Relaxed crystal structures

KPaCl6 (F-43m), relaxed in r2SCAN+rVV10:
{"group": "F-43m", "cell": {"a": 10.156}, "sites": [["K", "4a", 0, 0, 0], ["Pa", "4c", 0.25, 0.25, 0.25], ["Cl", "24g", 0.5007, 0.25, 0.25]]}

AgSbCl6 (R-3), relaxed in r2SCAN+rVV10:
{"group": "R-3", "cell": {"a": 6.274, "c": 17.464}, "sites": [["Sb", "3a", 0, 0, 0], ["Ag", "3b", 0, 0, 0.5], ["Cl", "18f", 0.3208, 0.3051, 0.0793]]}

CuNbCl6 (R3), relaxed in r2SCAN+rVV10:
{"group": "R3", "cell": {"a": 6.209, "c": 17.179}, "sites": [["Nb", "3a", 0, 0, 0], ["Cu", "3a", 0, 0, 0.4275], ["Cl", "9b", 0.3106, 0.3016, 0.0915], ["Cl", "9b", 0.6838, 0.6844, 0.9306]]}

HfZrCl6 (P31m), relaxed in r2SCAN+rVV10:
{"group": "P31m", "cell": {"a": 6.325, "c": 6.023}, "sites": [["Zr", "1a", 0, 0, 0.238], ["Hf", "1a", 0, 0, 0.7576], ["Cl", "3c", 0.3254, 0, -0.0078], ["Cl", "3c", 0.6817, 0, 0.5035]]}

AgVCl6 (R-3), relaxed in r2SCAN+rVV10:
{"group": "R-3", "cell": {"a": 6.028, "c": 16.697}, "sites": [["V", "3a", 0, 0, 0], ["Ag", "3b", 0, 0, 0.5], ["Cl", "18f", 0.3195, 0.2968, 0.0777]]}

AgBiCl6 (R-3), relaxed in r2SCAN+rVV10:
{"group": "R-3", "cell": {"a": 6.303, "c": 17.913}, "sites": [["Bi", "3a", 0, 0, 0], ["Ag", "3b", 0, 0, 0.5], ["Cl", "18f", 0.3345, 0.3332, 0.0838]]}

AuVCl6 (P-1), relaxed in r2SCAN+rVV10:
{"group": "P-1", "cell": {"a": 6.876, "b": 6.318, "c": 6.771, "alpha": 56.73, "beta": 50.25, "gamma": 57.77}, "sites": [["V", "1a", 0, 0, 0], ["Au", "1h", 0.5, 0.5, 0.5], ["Cl", "2i", 0.4087, 0.0806, 0.7649], ["Cl", "2i", 0.7472, 0.4194, 0.0738], ["Cl", "2i", 0.019, 0.8091, 0.3774]]}

CuSbCl6 (R3), relaxed in r2SCAN+rVV10:
{"group": "R3", "cell": {"a": 6.284, "c": 17.379}, "sites": [["Sb", "3a", 0, 0, 0], ["Cu", "3a", 0, 0, 0.4054], ["Cl", "9b", 0.3153, 0.3098, 0.0888], ["Cl", "9b", 0.6808, 0.6844, 0.9279]]}

ScZrCl6 (Pmma), relaxed in r2SCAN+rVV10:
{"group": "Pmma", "cell": {"a": 6.173, "b": 10.826, "c": 6.277}, "sites": [["Sc", "2a", 0, 0, 0], ["Zr", "2d", 0, 0.5, 0.5], ["Cl", "2e", 0.25, 0, 0.3103], ["Cl", "2f", 0.25, 0.5, 0.8228], ["Cl", "4k", 0.25, 0.1563, 0.8435], ["Cl", "4k", 0.25, 0.3383, 0.3393]]}

AgVCl6 (P42/m), relaxed in r2SCAN+rVV10:
{"group": "P4_2/m", "cell": {"a": 5.873, "c": 10.685}, "sites": [["V", "2c", 0, 0.5, 0], ["Ag", "2e", 0, 0, 0.25], ["Cl", "8k", 0.2192, 0.3337, 0.1507], ["Cl", "4j", 0.2375, 0.7988, 0]]}

AgVCl6 (C2/c), relaxed in r2SCAN+rVV10:
{"group": "C2/c", "cell": {"a": 6.117, "b": 11.408, "c": 11.076, "beta": 92.18}, "sites": [["Ag", "4e", 0, 0.0035, 0.25], ["V", "4e", 0, 0.6813, 0.25], ["Cl", "8f", 0.1609, 0.1851, 0.6361], ["Cl", "8f", 0.1617, 0.4772, 0.6314], ["Cl", "8f", 0.213, 0.1618, 0.1196]]}

AgVCl6 (Fddd), relaxed in r2SCAN+rVV10:
{"group": "Fddd", "origin": 1, "cell": {"a": 20.867, "b": 6.955, "c": 10.45}, "sites": [["V", "8a", 0, 0, 0], ["Ag", "8b", 0, 0, 0.5], ["Cl", "16g", 0, 0, 0.2121], ["Cl", "32h", 0.0799, 0.2415, -0.0007]]}
